Relaxed surfaces of MnMoO4 (C2/m)

Miller indices refer to the conventional cell with roughly a = 10.5 Å, b = 9.5 Å, c = 7.2 Å, beta = 106.3°. A slab's termination, or an adsorbate's site, needn't be the most stable one. Unless it was free, the lattice is the bulk crystal's, which may come from another functional.

A (110) slab with H added as an adsorbate (HMn16Mo16O64, net moment 1 μB), relaxed in r2SCAN+U with the first 28 atoms held:
97
Lattice="8.9697 0 0 0.1161 11.1041 0 0 0 26.8992" pbc="T T F"
O 0.314 4.259 6.244
O 4.851 9.816 6.255
O 6.208 1.381 6.416
O 6.339 4.161 6.389
O 1.782 6.93 6.424
O 1.908 9.71 6.381
O 3.289 1.25 6.496
O 7.834 6.802 6.503
O 0.441 1.193 6.608
O 3.117 4.335 6.61
O 4.986 6.746 6.578
O 7.654 9.886 6.623
Mn 7.945 2.689 6.666
Mn 3.518 8.238 6.663
Mn 4.608 2.861 6.774
Mn 0.182 8.415 6.777
Mo 1.897 0.307 7.04
Mo 1.624 5.187 6.974
Mo 6.435 5.866 7.038
Mo 6.164 10.746 6.977
O 8.106 2.655 8.73
O 1.33 5.245 8.702
O 3.72 8.196 8.723
O 5.87 10.82 8.704
O 2.042 0.123 8.773
O 4.545 3.223 8.813
O 6.557 5.696 8.775
O 0.134 8.774 8.816
Mo 8.322 2.422 10.446
Mo 3.9 7.972 10.447
Mo 4.141 3.122 10.51
Mo 8.684 8.674 10.509
O 3.982 1.351 10.832
O 0.805 1.536 10.791
O 2.612 3.904 10.811
Mn 1.18 5.445 10.8
O 8.533 6.899 10.818
O 7.143 9.443 10.784
Mn 5.723 10.999 10.799
Mn 2.261 0.047 10.855
Mn 6.806 5.604 10.853
O 5.345 7.094 10.857
O 2.524 7.043 11.028
O 6.956 1.491 11.054
O 8.428 4.085 11.224
O 3.994 9.63 11.235
O 5.405 4.063 11.385
O 0.969 9.63 11.383
O 5.481 0.128 13.009
O 1.037 5.723 13.042
O 2.426 0.149 13.195
O 6.978 5.71 13.16
O 8.419 8.309 13.344
O 3.924 2.707 13.406
O 1.091 2.714 13.475
Mn 8.592 4.188 13.522
Mn 4.17 9.734 13.543
O 8.277 0.339 13.572
O 6.896 2.866 13.595
Mn 5.267 4.315 13.617
O 3.838 5.857 13.615
O 2.45 8.416 13.564
Mn 0.831 9.878 13.615
O 5.619 8.231 13.77
Mo 6.736 1.088 13.883
Mo 2.314 6.651 13.91
Mo 2.504 1.822 13.955
Mo 7.1 7.342 13.997
O 6.34 0.95 15.58
O 8.989 4.121 15.589
O 1.932 6.582 15.615
O 4.165 9.76 15.621
O 2.591 1.655 15.692
O 5.295 4.473 15.692
O 7.422 7.032 15.686
O 0.562 10.103 15.707
Mo 8.93 3.989 17.323
Mo 4.491 9.504 17.322
Mo 5.096 4.566 17.441
Mo 0.348 10.204 17.443
Mn 6.18 1.399 17.614
Mn 1.861 6.947 17.633
O 6.037 8.707 17.56
Mn 2.919 1.596 17.739
O 7.365 3.235 17.713
Mn 7.45 7.18 17.758
O 7.776 0.043 17.874
O 1.329 3.052 17.942
O 3.25 5.232 17.86
O 4.5 0.058 18.043
O 4.618 2.791 17.991
O 0.109 5.673 17.972
O 3.221 8.449 17.973
O 0.212 8.467 18.013
O 1.742 11.064 18.091
H 2.73 4.47 18.165
O 6.085 5.725 18.365

A (110) slab with H added as an adsorbate (HMn16Mo16O64, net moment 1 μB), relaxed in r2SCAN+U with the first 28 atoms held:
97
Lattice="8.9697 0 0 0.1161 11.1041 0 0 0 26.8992" pbc="T T F"
O 0.314 4.259 6.244
O 4.851 9.816 6.255
O 6.208 1.381 6.416
O 6.339 4.161 6.389
O 1.782 6.93 6.424
O 1.908 9.71 6.381
O 3.289 1.25 6.496
O 7.834 6.802 6.503
O 0.441 1.193 6.608
O 3.117 4.335 6.61
O 4.986 6.746 6.578
O 7.654 9.886 6.623
Mn 7.945 2.689 6.666
Mn 3.518 8.238 6.663
Mn 4.608 2.861 6.774
Mn 0.182 8.415 6.777
Mo 1.897 0.307 7.04
Mo 1.624 5.187 6.974
Mo 6.435 5.866 7.038
Mo 6.164 10.746 6.977
O 8.106 2.655 8.73
O 1.33 5.245 8.702
O 3.72 8.196 8.723
O 5.87 10.82 8.704
O 2.042 0.123 8.773
O 4.545 3.223 8.813
O 6.557 5.696 8.775
O 0.134 8.774 8.816
Mo 8.32 2.42 10.445
Mo 3.9 7.971 10.447
Mo 4.142 3.121 10.511
Mo 8.684 8.672 10.51
O 3.982 1.35 10.83
O 0.803 1.534 10.791
O 2.613 3.903 10.811
Mn 1.181 5.445 10.799
O 8.533 6.898 10.817
O 7.144 9.441 10.786
Mn 5.723 10.997 10.799
Mn 2.261 0.046 10.856
Mn 6.803 5.604 10.853
O 5.345 7.095 10.858
O 2.523 7.042 11.027
O 6.954 1.489 11.052
O 8.427 4.083 11.225
O 3.993 9.629 11.235
O 5.406 4.061 11.386
O 0.97 9.627 11.384
O 5.48 0.125 13.009
O 1.042 5.717 13.039
O 2.428 0.146 13.196
O 6.979 5.707 13.159
O 8.424 8.304 13.348
O 3.923 2.706 13.404
O 1.091 2.706 13.482
Mn 8.594 4.184 13.509
Mn 4.173 9.727 13.542
O 8.276 0.331 13.568
O 6.898 2.859 13.598
Mn 5.27 4.309 13.625
O 3.845 5.854 13.611
O 2.452 8.411 13.564
Mn 0.833 9.874 13.618
O 5.625 8.229 13.784
Mo 6.737 1.081 13.885
Mo 2.319 6.644 13.908
Mo 2.508 1.818 13.959
Mo 7.105 7.336 14.001
O 6.343 0.937 15.582
O 8.99 4.14 15.573
O 1.939 6.572 15.613
O 4.148 9.764 15.617
O 2.602 1.654 15.695
O 5.298 4.453 15.7
O 7.435 7.019 15.687
O 0.561 10.109 15.709
Mo 8.904 4.004 17.303
Mo 4.491 9.498 17.312
Mo 0.349 10.205 17.446
Mo 5.175 4.519 17.457
O 6.045 8.712 17.531
Mn 6.171 1.38 17.616
Mn 1.897 6.925 17.632
Mn 2.914 1.589 17.745
O 7.286 3.306 17.663
O 3.319 5.231 17.842
Mn 7.455 7.189 17.759
O 7.783 0.055 17.883
O 1.264 3.021 17.92
O 4.498 0.044 18.045
O 4.618 2.763 18.019
O 0.134 5.676 17.96
O 3.232 8.437 17.973
O 0.213 8.471 18.014
O 1.749 11.053 18.095
H 2.806 4.471 18.156
O 6.102 5.741 18.374
